Relaxed structures from a DFT study of the aqueous cleavage of the Si-H bond of Si(GeH3)2(SiH3)-H (a cluster model of SiGe) by OH⁻; 3 further explicit waters

They can include metastable forms and fragments. Learned potentials proposed many of the starting structures.

The reactants' complex (2 Ge, 17 H, 4 O and 2 Si atoms, charge -1, singlet), relaxed in B3LYP-D4 in a continuum of water:
25
pbc="F F F"
Si -0.876 -1.349 -3.319
Si -0.354 -0.649 -1.143
Ge 1.284 -2.131 -0.229
Ge -2.353 -0.685 0.168
H 0.188 0.734 -1.196
O 0.443 0.43 3.04
O 1.141 2.371 1.423
O -1.298 2.946 0.68
O 3.124 1.163 0.23
H -1.424 -2.731 -3.283
H 0.332 -1.351 -4.187
H -1.895 -0.461 -3.941
H 1.755 -1.677 1.167
H 2.518 -2.216 -1.152
H 0.685 -3.549 -0.101
H -2.886 -2.131 0.268
H -2.12 -0.164 1.602
H -3.451 0.187 -0.476
H -0.314 0.014 2.601
H 1.483 3.098 1.964
H 0.712 1.189 2.42
H -0.348 2.728 0.972
H -1.852 2.313 1.16
H 2.357 1.638 0.7
H 3.148 0.282 0.63

The products' complex (2 Ge, 17 H, 4 O and 2 Si atoms, charge -1, singlet), relaxed in B3LYP-D4 in a continuum of water:
25
pbc="F F F"
Si -2.432 0.139 0.98
Si -0.119 0.345 0.566
Ge 0.575 2.416 1.582
Ge 0.963 -1.393 1.834
H -1.528 -3.265 -1.232
O 1.518 2.378 -2.053
O 0.261 0.285 -1.006
O -1.678 -0.311 -2.71
O 1.993 -1.585 -1.77
H -3.22 1.201 0.292
H -2.974 -1.175 0.533
H -2.705 0.258 2.441
H -0.155 3.645 0.985
H 0.31 2.437 3.107
H 2.091 2.67 1.388
H 0.495 -2.812 1.426
H 2.501 -1.368 1.646
H 0.696 -1.255 3.353
H 1.048 1.59 -1.65
H 2.075 2.718 -1.337
H -1.843 -1.253 -2.558
H -0.942 -0.086 -2.068
H -0.833 -2.959 -1.281
H 2.554 -1.741 -0.997
H 1.349 -0.878 -1.473

An intermediate (2 Ge, 17 H, 4 O and 2 Si atoms, charge -1, singlet), relaxed in B3LYP-D4 in a continuum of water:
25
pbc="F F F"
Si -1.082 -2.452 0.421
Si -0.141 -0.319 0.482
Ge -0.828 1.068 2.299
Ge 1.506 -1.564 2.464
H 1.203 -0.096 -0.105
O -0.118 -0.382 -3.331
O -0.958 0.498 -0.88
O 1.179 2.103 -3.705
O 0.006 3.029 -1.304
H -1.628 -2.816 1.757
H -2.21 -2.585 -0.554
H -0.079 -3.486 0.041
H -1.895 2.125 1.895
H 0.353 1.855 2.914
H -1.447 0.225 3.439
H 2.486 -2.7 1.94
H 2.603 -0.591 3.075
H 1.047 -2.264 3.814
H 0.489 -1.115 -3.15
H -1.927 0.525 -0.83
H -0.455 -0.109 -2.441
H 0.791 1.201 -3.667
H 0.843 2.521 -2.882
H -0.371 2.134 -1.109
H 0.632 3.195 -0.584

An intermediate (2 Ge, 17 H, 4 O and 2 Si atoms, charge -1, singlet), relaxed in B3LYP-D4 in a continuum of water:
25
pbc="F F F"
Si -0.63 -2.181 -1.807
Si 0.188 -0.101 -1.069
Ge 1.279 0.986 -2.903
Ge 1.839 -0.487 0.634
H -2.087 0.317 1.439
O 0.062 3.162 0.787
O -1.841 -2.056 2.242
O -1.025 0.903 -0.545
O -0.478 1.471 3
H -1.677 -2.011 -2.852
H 0.483 -2.98 -2.39
H -1.226 -2.972 -0.693
H 2.43 0.113 -3.448
H 1.877 2.341 -2.465
H 0.3 1.258 -4.067
H 2.559 0.821 1.032
H 1.234 -1.092 1.919
H 2.915 -1.471 0.117
H -0.026 2.695 1.647
H -1.931 -1.118 1.908
H -1.529 -2.551 1.469
H -1.526 0.621 0.353
H -1.125 0.982 2.41
H 0.254 0.846 3.115
H -0.317 2.505 0.166
